Relaxed structures from a DFT study of these cases:
- bis(cyclopentadienyl)ruthenium adsorbed on a full inhibitor layer of butylphosphonic acid (bound by BuPO3H2 → PC4H10O3* + ½ H2; 5.6 per nm²) on bare TiN(100)
- the reaction [C4H9O3P]H* + RuCp2 → [C4H9O3P]Ru(C5H5)* + CpH (RuCp2 = bis(cyclopentadienyl)ruthenium) at a full inhibitor layer of butylphosphonic acid (bound by BuPO3H2 → PC4H10O3* + ½ H2; 5.6 per nm²) on bare TiN(100)
- the reaction RuCp2 → C10H9Ru* + H* (by C-H scission, on the surface's metal atoms; RuCp2 = bis(cyclopentadienyl)ruthenium) at a full inhibitor layer of butylphosphonic acid (bound by BuPO3H2 → PC4H10O3* + ½ H2; 5.6 per nm²) on bare TiN(100)
- the reaction RuCp2 → C10H9Ru* + H* (by C-H scission, with the H going to the surface's N; RuCp2 = bis(cyclopentadienyl)ruthenium) at a full inhibitor layer of butylphosphonic acid (bound by BuPO3H2 → PC4H10O3* + ½ H2; 5.6 per nm²) on bare TiN(100)
- bis(cyclopentadienyl)ruthenium adsorbed on a full inhibitor layer of butylphosphonic acid (bound by BuPO3H2 → PC4H10O3* + ½ H2; 5.6 per nm²), less one molecule per cell, on bare TiN(100)
- the reaction [C4H9O3P]H* + RuCp2 → [C4H9O3P]Ru(C5H5)* + CpH (RuCp2 = bis(cyclopentadienyl)ruthenium) at a full inhibitor layer of butylphosphonic acid (bound by BuPO3H2 → PC4H10O3* + ½ H2; 5.6 per nm²), less one molecule per cell, on bare TiN(100)
- the reaction RuCp2 → C10H9Ru* + H* (by C-H scission, with the H going to the surface's N; RuCp2 = bis(cyclopentadienyl)ruthenium) at a full inhibitor layer of butylphosphonic acid (bound by BuPO3H2 → PC4H10O3* + ½ H2; 5.6 per nm²), less one molecule per cell, on bare TiN(100)
- the reaction RuCp2 → C10H9Ru* + H* (by C-H scission, on the surface's metal atoms; RuCp2 = bis(cyclopentadienyl)ruthenium) at a full inhibitor layer of butylphosphonic acid (bound by BuPO3H2 → PC4H10O3* + ½ H2; 5.6 per nm²), less one molecule per cell, on bare TiN(100)

They can include metastable forms and reference structures, such as a clean host or a free molecule. Learned potentials proposed many of the starting structures, and made any amorphous part.

A slab (C46H100N80O27P9RuTi80), relaxed in r2SCAN+rVV10 with the first 80 atoms held:
343
Lattice="13.3585 0 0 0 13.3585 0 0 0 32.5" pbc="T T F"
N 0 0 6
N 6.679 0 6
Ti 4.676 0.668 6
Ti 11.355 0.668 6
N 2.672 1.336 6
N 9.351 1.336 6
Ti 0.668 2.004 6
Ti 7.347 2.004 6
N 5.343 2.672 6
N 12.023 2.672 6
Ti 3.34 3.34 6
Ti 10.019 3.34 6
N 1.336 4.008 6
N 8.015 4.008 6
Ti 6.011 4.676 6
Ti 12.691 4.676 6
N 4.008 5.343 6
N 10.687 5.343 6
Ti 2.004 6.011 6
Ti 8.683 6.011 6
N 0 6.679 6
N 6.679 6.679 6
Ti 4.676 7.347 6
Ti 11.355 7.347 6
N 2.672 8.015 6
N 9.351 8.015 6
Ti 0.668 8.683 6
Ti 7.347 8.683 6
N 5.343 9.351 6
N 12.023 9.351 6
Ti 3.34 10.019 6
Ti 10.019 10.019 6
N 1.336 10.687 6
N 8.015 10.687 6
Ti 6.011 11.355 6
Ti 12.691 11.355 6
N 4.008 12.023 6
N 10.687 12.023 6
Ti 2.004 12.691 6
Ti 8.683 12.691 6
Ti 0 0 8.112
Ti 6.679 0 8.112
N 4.676 0.668 8.112
N 11.355 0.668 8.112
Ti 2.672 1.336 8.112
Ti 9.351 1.336 8.112
N 0.668 2.004 8.112
N 7.347 2.004 8.112
Ti 5.343 2.672 8.112
Ti 12.023 2.672 8.112
N 3.34 3.34 8.112
N 10.019 3.34 8.112
Ti 1.336 4.008 8.112
Ti 8.015 4.008 8.112
N 6.011 4.676 8.112
N 12.691 4.676 8.112
Ti 4.008 5.343 8.112
Ti 10.687 5.343 8.112
N 2.004 6.011 8.112
N 8.683 6.011 8.112
Ti 0 6.679 8.112
Ti 6.679 6.679 8.112
N 4.676 7.347 8.112
N 11.355 7.347 8.112
Ti 2.672 8.015 8.112
Ti 9.351 8.015 8.112
N 0.668 8.683 8.112
N 7.347 8.683 8.112
Ti 5.343 9.351 8.112
Ti 12.023 9.351 8.112
N 3.34 10.019 8.112
N 10.019 10.019 8.112
Ti 1.336 10.687 8.112
Ti 8.015 10.687 8.112
N 6.011 11.355 8.112
N 12.691 11.355 8.112
Ti 4.008 12.023 8.112
Ti 10.687 12.023 8.112
N 2.004 12.691 8.112
N 8.683 12.691 8.112
Ti 4.676 0.674 10.236
Ti 11.354 0.662 10.226
Ti 0.667 2.007 10.232
Ti 7.352 2.006 10.226
Ti 3.337 3.335 10.228
Ti 10.018 3.339 10.225
Ti 6 4.658 10.224
Ti 12.685 4.672 10.226
N 10.689 5.344 10.246
Ti 1.995 6.015 10.238
Ti 8.693 5.984 10.213
N 6.679 6.679 10.232
Ti 4.656 7.35 10.217
Ti 11.376 7.346 10.221
N 9.352 8.015 10.234
Ti 0.679 8.683 10.226
Ti 7.335 8.712 10.217
Ti 3.35 10.023 10.239
Ti 10.027 10.038 10.214
Ti 6.015 11.353 10.225
Ti 12.694 11.36 10.229
Ti 2.008 12.689 10.227
Ti 8.678 12.686 10.23
N 0.003 0.002 10.259
N 6.679 0.001 10.259
N 2.671 1.335 10.26
N 9.351 1.334 10.261
N 5.343 2.668 10.258
N 12.021 2.669 10.26
N 1.334 4.01 10.259
N 8.012 4.003 10.251
N 4.001 5.342 10.25
N 0.003 6.679 10.259
N 2.671 8.018 10.261
N 5.341 9.351 10.254
N 12.028 9.353 10.25
N 1.341 10.687 10.259
N 8.018 10.69 10.261
N 4.012 12.026 10.263
N 10.688 12.027 10.256
Ti 6.683 6.679 12.21
Ti 9.347 8.012 12.21
N 4.67 0.687 12.313
N 11.359 0.65 12.288
N 0.656 2.021 12.309
N 7.353 1.992 12.293
N 3.342 3.329 12.296
N 10.007 3.353 12.296
N 6.002 4.7 12.307
N 12.689 4.662 12.288
Ti 3.997 5.342 12.34
Ti 10.668 5.344 12.347
N 1.994 6.03 12.326
N 8.674 6.027 12.331
N 4.691 7.326 12.287
N 11.333 7.367 12.299
N 0.677 8.668 12.29
N 7.361 8.667 12.339
Ti 12.029 9.36 12.34
N 3.346 10.033 12.325
N 10.027 9.992 12.281
N 6.024 11.335 12.287
N 12.688 11.371 12.304
N 2.014 12.676 12.291
N 8.677 12.703 12.304
Ti -0.001 0.001 12.364
Ti 6.69 0 12.38
Ti 2.677 1.34 12.384
Ti 9.346 1.341 12.371
Ti 5.349 2.681 12.364
Ti 12.022 2.67 12.386
Ti 1.326 4.015 12.359
Ti 8.018 4.021 12.372
Ti 13.352 6.684 12.384
Ti 2.684 8.02 12.368
Ti 5.367 9.341 12.377
Ti 1.35 10.687 12.377
Ti 8.012 10.668 12.404
Ti 4.013 12.025 12.371
Ti 10.688 12.02 12.385
O 2.48 1.223 14.365
O 9.535 1.418 14.448
O 11.826 2.533 14.363
O 7.867 3.936 14.357
O 3.805 5.212 14.414
O 10.804 5.397 14.401
O 13.074 6.599 14.369
O 5.266 9.169 14.374
O 12.243 9.47 14.423
O 1.18 10.563 14.364
O 8.227 10.72 14.405
O 10.511 11.872 14.355
O 6.52 13.245 14.358
O 0.195 0.09 14.453
O 5.563 2.822 14.458
O 1.492 4.133 14.457
O 2.944 8.103 14.477
O 4.227 12.135 14.464
H 11.52 8.378 15.126
P 1.298 0.825 15.233
P 10.643 2.139 15.235
P 6.643 3.638 15.198
H 5.144 5.153 15.161
P 11.821 6.26 15.159
P 4.065 8.831 15.241
P 13.352 10.175 15.225
P 9.313 11.444 15.196
P 5.336 12.874 15.236
H 8.881 0.174 15.312
H 4.956 1.625 15.301
H 0.826 2.91 15.311
H 10.153 4.216 15.311
P 2.565 4.871 15.256
H 2.262 6.99 15.291
H 3.641 10.935 15.298
H 12.918 12.259 15.319
O 11.084 7.581 15.584
O 6.003 4.998 15.668
O 4.789 0.832 15.894
O 0.729 2.122 15.914
O 10.093 3.434 15.928
O 2.025 6.199 15.877
O 3.503 10.137 15.898
O 12.786 11.463 15.915
O 8.762 12.737 15.903
H 10.109 9.459 16.142
H 0.644 8.146 16.228
H 11.289 0.133 16.297
H 4.823 6.863 16.317
H 6.043 10.899 16.306
H 1.987 12.195 16.297
H 7.402 1.772 16.364
H 3.204 2.895 16.386
H 12.492 4.402 16.425
C 11.159 1.161 16.643
C 4.649 7.887 16.649
C 0.51 9.162 16.607
C 9.826 10.423 16.563
C 1.839 13.221 16.643
C 7.163 2.792 16.687
C 3.059 3.932 16.699
C 12.292 5.448 16.68
C 5.87 11.921 16.654
H 2.828 0.265 16.876
H 12.149 1.545 16.898
H 5.642 8.303 16.858
H 1.505 9.54 16.861
H 6.852 12.337 16.889
H 8.113 3.252 16.965
H 4.042 4.324 16.976
H 13.25 5.891 16.966
H 10.733 10.883 16.961
H 7.894 9.751 17.256
H 10.295 5.223 17.492
H 9.238 0.886 17.613
H 5.23 2.392 17.59
H 1.113 3.696 17.625
H 11.992 8.752 17.604
H 2.79 7.544 17.699
C 8.801 10.204 17.671
H 3.993 11.554 17.673
H 13.312 12.887 17.659
C 11.284 5.549 17.823
C 12.971 9.173 17.845
C 10.246 1.213 17.87
C 6.211 2.768 17.882
C 2.118 4.02 17.903
C 3.797 7.905 17.916
C 4.979 11.963 17.895
C 0.952 13.259 17.889
H 11.183 6.595 18.125
H 8.505 11.166 18.104
H 0.838 0.935 18.227
H 10.165 2.246 18.223
H 2.037 5.063 18.228
H 12.8 10.206 18.167
H 4.832 13.005 18.202
H 6.069 3.788 18.256
H 9.709 8.368 18.297
H 3.696 8.935 18.278
H 6.955 0.882 18.571
H 4.535 6.015 18.616
H 1.723 11.4 18.636
H 10.926 12.672 18.606
H 2.808 2.144 18.685
H 11.928 3.688 18.673
H 0.45 7.363 18.651
H 5.818 10.159 18.701
C 9.373 9.303 18.76
C 10.783 0.331 18.991
C 6.766 1.879 18.99
C 11.713 4.708 19.018
C 4.416 7.034 19.005
C 0.236 8.384 18.992
C 5.598 11.177 19.044
C 1.55 12.418 19.01
C 2.613 3.157 19.058
H 5.431 7.393 19.218
H 1.207 8.825 19.245
H 10.269 9.778 19.176
H 11.777 0.686 19.284
H 7.745 2.26 19.301
H 6.567 11.619 19.302
H 2.538 12.813 19.27
H 3.579 3.539 19.411
H 12.658 5.097 19.416
H 7.502 8.491 19.486
H 9.724 4.24 19.724
H 4.879 1.335 19.909
H 0.657 2.703 19.873
C 8.392 8.991 19.878
H 8.887 13.252 19.949
H 11.748 7.873 20.011
H 13.056 11.929 20.029
C 10.655 4.669 20.108
H 2.595 6.606 20.104
H 3.754 10.651 20.061
C 9.871 0.293 20.209
C 5.846 1.758 20.196
C 1.621 3.094 20.21
H 6.445 5.251 20.231
C 12.712 8.337 20.231
C 3.598 7.003 20.288
C 4.718 11.116 20.284
C 0.676 12.362 20.254
H 8.064 9.901 20.387
H 10.417 5.671 20.474
H 9.722 1.296 20.619
H 1.439 4.087 20.632
H 8.835 8.328 20.624
H 12.513 9.344 20.608
H 0.506 0.004 20.662
H 5.66 2.73 20.661
H 3.482 8.008 20.703
H 4.517 12.117 20.676
H 6.282 1.108 20.959
H 1.979 2.448 21.015
H 10.97 4.069 20.964
H 4.078 6.38 21.046
H 13.18 7.766 21.034
H 1.137 11.757 21.038
H 10.288 13.026 21.002
H 5.193 10.536 21.079
C 6.955 5.375 21.175
H 7.963 3.396 21.476
C 7.76 4.394 21.833
H 6.433 7.475 21.756
H 3.562 3.935 22.026
C 6.95 6.555 21.982
C 4.068 4.111 22.962
C 8.26 4.969 23.04
Ru 6.084 4.915 23.12
C 7.758 6.304 23.134
H 5.113 2.168 23.348
H 3.494 6.219 23.457
C 4.89 3.176 23.663
C 4.031 5.321 23.721
H 8.903 4.481 23.755
H 7.954 7 23.935
C 5.361 3.809 24.854
C 4.832 5.135 24.889
H 6.004 3.363 25.598
H 5.002 5.867 25.664

A slab (C46H100N80O27P9RuTi80), relaxed in r2SCAN+rVV10 with the first 80 atoms held:
343
Lattice="13.3585 0 0 0 13.3585 0 0 0 32.5" pbc="T T F"
N 0 0 6
N 6.679 0 6
Ti 4.676 0.668 6
Ti 11.355 0.668 6
N 2.672 1.336 6
N 9.351 1.336 6
Ti 0.668 2.004 6
Ti 7.347 2.004 6
N 5.343 2.672 6
N 12.023 2.672 6
Ti 3.34 3.34 6
Ti 10.019 3.34 6
N 1.336 4.008 6
N 8.015 4.008 6
Ti 6.011 4.676 6
Ti 12.691 4.676 6
N 4.008 5.343 6
N 10.687 5.343 6
Ti 2.004 6.011 6
Ti 8.683 6.011 6
N 0 6.679 6
N 6.679 6.679 6
Ti 4.676 7.347 6
Ti 11.355 7.347 6
N 2.672 8.015 6
N 9.351 8.015 6
Ti 0.668 8.683 6
Ti 7.347 8.683 6
N 5.343 9.351 6
N 12.023 9.351 6
Ti 3.34 10.019 6
Ti 10.019 10.019 6
N 1.336 10.687 6
N 8.015 10.687 6
Ti 6.011 11.355 6
Ti 12.691 11.355 6
N 4.008 12.023 6
N 10.687 12.023 6
Ti 2.004 12.691 6
Ti 8.683 12.691 6
Ti 0 0 8.112
Ti 6.679 0 8.112
N 4.676 0.668 8.112
N 11.355 0.668 8.112
Ti 2.672 1.336 8.112
Ti 9.351 1.336 8.112
N 0.668 2.004 8.112
N 7.347 2.004 8.112
Ti 5.343 2.672 8.112
Ti 12.023 2.672 8.112
N 3.34 3.34 8.112
N 10.019 3.34 8.112
Ti 1.336 4.008 8.112
Ti 8.015 4.008 8.112
N 6.011 4.676 8.112
N 12.691 4.676 8.112
Ti 4.008 5.343 8.112
Ti 10.687 5.343 8.112
N 2.004 6.011 8.112
N 8.683 6.011 8.112
Ti 0 6.679 8.112
Ti 6.679 6.679 8.112
N 4.676 7.347 8.112
N 11.355 7.347 8.112
Ti 2.672 8.015 8.112
Ti 9.351 8.015 8.112
N 0.668 8.683 8.112
N 7.347 8.683 8.112
Ti 5.343 9.351 8.112
Ti 12.023 9.351 8.112
N 3.34 10.019 8.112
N 10.019 10.019 8.112
Ti 1.336 10.687 8.112
Ti 8.015 10.687 8.112
N 6.011 11.355 8.112
N 12.691 11.355 8.112
Ti 4.008 12.023 8.112
Ti 10.687 12.023 8.112
N 2.004 12.691 8.112
N 8.683 12.691 8.112
Ti 4.676 0.676 10.234
Ti 11.356 0.661 10.227
Ti 0.668 2.008 10.232
Ti 7.353 2.008 10.225
Ti 3.338 3.335 10.227
Ti 10.02 3.341 10.226
Ti 6 4.658 10.224
Ti 12.685 4.672 10.227
N 4.002 5.342 10.249
N 10.69 5.344 10.25
Ti 1.994 6.014 10.237
Ti 8.694 5.984 10.213
N 6.679 6.679 10.232
Ti 4.656 7.349 10.216
Ti 11.376 7.346 10.222
N 9.351 8.015 10.233
Ti 0.676 8.683 10.226
Ti 7.332 8.709 10.214
Ti 3.347 10.022 10.238
Ti 10.027 10.037 10.213
Ti 6.012 11.352 10.22
Ti 12.693 11.359 10.231
Ti 2.006 12.688 10.227
Ti 8.681 12.689 10.227
N 0.003 0.002 10.26
N 6.68 0.002 10.256
N 2.671 1.335 10.26
N 9.353 1.335 10.26
N 5.344 2.668 10.259
N 12.022 2.669 10.26
N 1.335 4.009 10.259
N 8.014 4.004 10.251
N 0.002 6.678 10.26
N 2.669 8.017 10.259
N 5.339 9.35 10.253
N 12.027 9.353 10.252
N 1.339 10.687 10.261
N 8.017 10.691 10.254
N 4.011 12.026 10.261
N 10.688 12.027 10.259
Ti 6.683 6.679 12.21
Ti 9.343 8.014 12.207
N 11.361 0.649 12.291
N 4.672 0.687 12.31
N 0.659 2.021 12.31
N 7.355 1.993 12.293
N 3.344 3.328 12.297
N 10.009 3.355 12.298
N 6.003 4.699 12.308
N 12.691 4.662 12.292
Ti 3.999 5.342 12.339
N 1.995 6.029 12.325
N 8.674 6.028 12.335
N 4.689 7.325 12.285
N 11.332 7.368 12.303
N 0.673 8.668 12.291
N 7.358 8.668 12.339
Ti 12.025 9.355 12.347
N 3.342 10.033 12.327
N 10.022 9.991 12.28
N 6.02 11.334 12.279
N 12.684 11.37 12.307
N 2.014 12.674 12.29
N 8.68 12.708 12.295
Ti 6.692 0.005 12.371
Ti 13.357 0.001 12.368
Ti 2.68 1.34 12.383
Ti 9.351 1.341 12.37
Ti 5.351 2.681 12.369
Ti 12.026 2.674 12.385
Ti 1.33 4.015 12.36
Ti 8.02 4.022 12.375
Ti 10.669 5.349 12.354
Ti 13.353 6.682 12.387
Ti 2.679 8.018 12.365
Ti 5.364 9.338 12.377
Ti 1.345 10.687 12.381
Ti 8.004 10.671 12.385
Ti 4.014 12.023 12.365
Ti 10.686 12.015 12.389
O 6.532 13.243 14.345
O 2.497 1.212 14.365
O 9.551 1.421 14.445
O 11.84 2.542 14.361
O 7.868 3.938 14.357
O 3.82 5.216 14.409
O 10.814 5.419 14.417
O 13.092 6.593 14.373
O 5.249 9.153 14.379
O 12.223 9.458 14.436
O 1.152 10.571 14.367
O 8.179 10.776 14.363
O 10.499 11.832 14.368
O 0.204 0.093 14.455
O 5.569 2.815 14.471
O 1.512 4.125 14.46
O 2.918 8.098 14.466
O 4.238 12.134 14.451
P 1.316 0.814 15.235
P 10.656 2.149 15.233
P 6.651 3.632 15.207
H 5.165 5.161 15.166
P 11.86 6.235 15.189
H 11.525 8.351 15.193
P 4.031 8.836 15.231
P 13.325 10.182 15.231
P 9.274 11.443 15.189
P 5.362 12.847 15.227
H 8.91 0.189 15.3
H 4.981 1.591 15.333
H 0.859 2.901 15.318
H 10.166 4.23 15.302
P 2.591 4.858 15.258
H 2.256 6.971 15.296
H 3.631 10.949 15.264
H 12.883 12.263 15.327
O 6.015 4.995 15.683
O 11.163 7.548 15.696
H 8.848 8.502 15.761
O 4.826 0.792 15.92
O 0.758 2.114 15.923
O 10.097 3.445 15.915
O 2.051 6.181 15.893
O 3.467 10.152 15.86
O 12.747 11.467 15.919
O 8.778 12.757 15.898
H 6.046 10.827 16.2
H 11.296 0.145 16.308
H 7.467 1.778 16.336
H 12.59 4.33 16.346
H 0.635 8.169 16.267
H 1.988 12.17 16.285
H 3.246 2.874 16.359
H 4.751 6.881 16.369
H 10.647 10.035 16.512
C 11.183 1.179 16.642
C 8.682 9.13 16.64
C 0.49 9.191 16.627
H 7.637 9.447 16.587
C 9.606 10.348 16.578
C 5.915 11.837 16.598
C 1.864 13.199 16.635
C 7.191 2.78 16.685
C 3.113 3.909 16.684
C 12.39 5.36 16.659
C 4.576 7.916 16.667
H 6.914 12.219 16.818
H 2.864 0.224 16.852
H 12.181 1.557 16.873
H 4.106 4.294 16.934
H 0.001 5.804 16.902
H 5.565 8.335 16.885
H 1.48 9.585 16.875
H 8.127 3.265 16.972
H 8.543 6.37 17.021
H 9.521 10.949 17.49
H 5.257 2.35 17.575
H 10.501 4.968 17.65
H 11.98 8.771 17.63
H 9.294 0.887 17.662
H 1.215 3.634 17.691
H 2.689 7.632 17.684
H 4.077 11.452 17.68
H 13.352 12.891 17.686
H 7.122 7.078 17.772
C 10.296 1.255 17.886
C 6.245 2.689 17.882
C 2.22 3.989 17.923
C 11.481 5.388 17.886
C 8.203 6.966 17.873
C 3.696 7.985 17.913
C 8.912 8.312 17.902
C 12.948 9.218 17.863
C 5.074 11.848 17.871
C 1.002 13.249 17.897
H 9.987 8.148 18.025
H 0.909 0.927 18.237
H 10.191 2.299 18.198
H 2.125 5.034 18.239
H 11.316 6.424 18.198
H 3.604 9.026 18.239
H 12.757 10.255 18.161
H 4.948 12.88 18.213
H 6.122 3.682 18.327
H 6.989 0.755 18.417
H 5.899 10.005 18.615
H 1.757 11.378 18.633
H 2.943 2.128 18.71
H 12.366 3.598 18.674
H 4.369 6.105 18.679
H 0.461 7.441 18.702
H 11.069 12.773 18.678
H 8.391 6.402 18.79
H 8.59 8.899 18.771
C 6.795 1.712 18.919
C 10.885 0.438 19.03
C 12.107 4.602 19.033
C 4.274 7.138 19.04
C 0.214 8.46 19.028
C 5.735 11.029 18.977
C 1.61 12.399 19.008
C 2.797 3.157 19.062
H 6.732 11.438 19.186
H 2.61 12.777 19.246
H 11.867 0.845 19.295
H 7.769 2.067 19.269
H 3.796 3.529 19.314
H 13.056 5.073 19.315
H 5.294 7.47 19.265
H 1.167 8.93 19.297
H 4.905 1.098 19.793
H 8.184 4.479 19.908
H 10.314 3.894 20.01
H 11.726 7.89 20.002
H 9.027 13.3 20.033
C 5.878 1.483 20.111
H 0.934 2.74 20.095
H 2.435 6.765 20.132
H 3.919 10.567 20.07
H 13.124 11.956 20.061
C 11.202 4.485 20.249
H 5.618 5.218 20.175
C 12.661 8.402 20.244
C 9.991 0.402 20.262
C 1.924 3.153 20.308
C 3.435 7.17 20.309
C 4.906 11 20.255
C 0.758 12.365 20.268
H 6.97 8.584 20.485
H 9.791 1.411 20.634
H 10.859 5.463 20.597
H 12.405 9.405 20.594
H 4.753 12.01 20.642
H 0.62 0.011 20.676
H 5.704 2.408 20.664
H 1.781 4.167 20.692
H 9.532 7.787 20.705
H 3.316 8.195 20.671
H 6.313 0.76 20.805
C 7.63 4.503 20.833
C 6.265 4.895 20.974
H 5.392 10.414 21.037
H 1.219 11.75 21.045
H 2.373 2.555 21.104
H 11.712 3.992 21.08
H 3.901 6.591 21.109
H 13.128 7.865 21.074
H 10.451 13.192 21.072
C 7.463 8.285 21.397
C 8.822 7.861 21.514
C 8.122 4.142 22.124
Ru 7.509 6.238 22.142
H 9.122 3.805 22.35
C 5.91 4.775 22.353
C 6.875 8.245 22.699
H 4.943 4.99 22.782
C 9.075 7.559 22.886
H 5.857 8.506 22.943
C 7.059 4.311 23.063
H 10.012 7.216 23.297
C 7.872 7.796 23.62
H 7.113 4.119 24.124
H 7.739 7.663 24.682
